Relaxed crystal structures

Hg2SiP2S (I-4m2), relaxed in r2SCAN:
{"group": "I-4m2", "cell": {"a": 3.87, "c": 18.163}, "sites": [["Si", "2a", 0, 0, 0], ["P", "4f", 0, 0.5, 0.0696], ["Hg", "4e", 0, 0, 0.3418], ["S", "2d", 0, 0.5, 0.75]]}

HgGa2SiAs4 (I-4), relaxed in r2SCAN:
{"group": "I-4", "cell": {"a": 5.717, "c": 11.466}, "sites": [["Ga", "2a", 0, 0, 0], ["Si", "2b", 0, 0, 0.5], ["Ga", "2c", 0, 0.5, 0.25], ["Hg", "2d", 0, 0.5, 0.75], ["As", "8g", 0.2465, 0.2701, 0.1189]]}

HgGaAlSiAs4 (I-4), relaxed in r2SCAN:
{"group": "I-4", "cell": {"a": 5.723, "c": 11.436}, "sites": [["Al", "2a", 0, 0, 0], ["Si", "2b", 0, 0, 0.5], ["Ga", "2c", 0, 0.5, 0.25], ["Hg", "2d", 0, 0.5, 0.75], ["As", "8g", 0.2458, 0.2705, 0.1184]]}

HgAl2SiSb4 (I-4), relaxed in r2SCAN:
{"group": "I-4", "cell": {"a": 6.2, "c": 12.427}, "sites": [["Al", "2a", 0, 0, 0], ["Si", "2b", 0, 0, 0.5], ["Al", "2c", 0, 0.5, 0.25], ["Hg", "2d", 0, 0.5, 0.75], ["Sb", "8g", 0.2487, 0.2645, 0.1211]]}

HgCdSi2As4 (I-4), relaxed in r2SCAN:
{"group": "I-4", "cell": {"a": 5.909, "c": 10.992}, "sites": [["Cd", "2a", 0, 0, 0], ["Si", "2b", 0, 0, 0.5], ["Si", "2c", 0, 0.5, 0.25], ["Hg", "2d", 0, 0.5, 0.75], ["As", "8g", 0.2491, 0.2902, 0.1246]]}

HgGa2SiAs4 (I-42m), relaxed in r2SCAN:
{"group": "I-42m", "cell": {"a": 5.777, "c": 11.21}, "sites": [["Hg", "2a", 0, 0, 0], ["Si", "2b", 0, 0, 0.5], ["Ga", "4d", 0, 0.5, 0.25], ["As", "8i", 0.269, 0.269, 0.1269]]}

HgAl2SiSb4 (I-42m), relaxed in r2SCAN:
{"group": "I-42m", "cell": {"a": 6.248, "c": 12.207}, "sites": [["Hg", "2a", 0, 0, 0], ["Si", "2b", 0, 0, 0.5], ["Al", "4d", 0, 0.5, 0.25], ["Sb", "8i", 0.2644, 0.2644, 0.1263]]}

HgGaAlGeAs4 (I-4), relaxed in r2SCAN:
{"group": "I-4", "cell": {"a": 5.815, "c": 11.345}, "sites": [["Hg", "2a", 0, 0, 0], ["Ge", "2b", 0, 0, 0.5], ["Al", "2c", 0, 0.5, 0.25], ["Ga", "2d", 0, 0.5, 0.75], ["As", "8g", 0.264, 0.264, 0.1296]]}

HgGaAlGeAs4 (P222), relaxed in r2SCAN:
{"group": "P222", "cell": {"a": 5.795, "b": 5.82, "c": 5.715}, "sites": [["Hg", "1a", 0, 0, 0], ["Ge", "1e", 0.5, 0.5, 0], ["Al", "1f", 0.5, 0, 0.5], ["Ga", "1g", 0, 0.5, 0.5], ["As", "4u", 0.2577, 0.2574, 0.2579]]}

HgGaAlGeAs4 (Pc), relaxed in r2SCAN:
{"group": "Pn", "cell": {"a": 8.178, "b": 6.992, "c": 6.711, "beta": 89.97}, "sites": [["Hg", "2a", 0, 0.8408, 0], ["Ge", "2a", 0.5003, 0.8223, -0.0063], ["Ga", "2a", 0.2523, 0.3338, -0.0052], ["Al", "2a", 0.7494, 0.3338, -0.0054], ["As", "2a", 0.0007, 0.8424, 0.3913], ["As", "2a", 0.501, 0.8072, 0.3584], ["As", "2a", 0.2393, 0.339, 0.3628], ["As", "2a", 0.7613, 0.3389, 0.3629]]}

HgGaAlGeAs4 (P-421m), relaxed in r2SCAN:
{"group": "P-42_1m", "cell": {"a": 5.815, "c": 11.343}, "sites": [["Ga", "2a", 0, 0, 0], ["Al", "2b", 0, 0, 0.5], ["Hg", "2c", 0, 0.5, 0.2524], ["Ge", "2c", 0, 0.5, 0.751], ["As", "4e", 0.2659, 0.7659, 0.3804], ["As", "4e", 0.2379, 0.7379, 0.879]]}
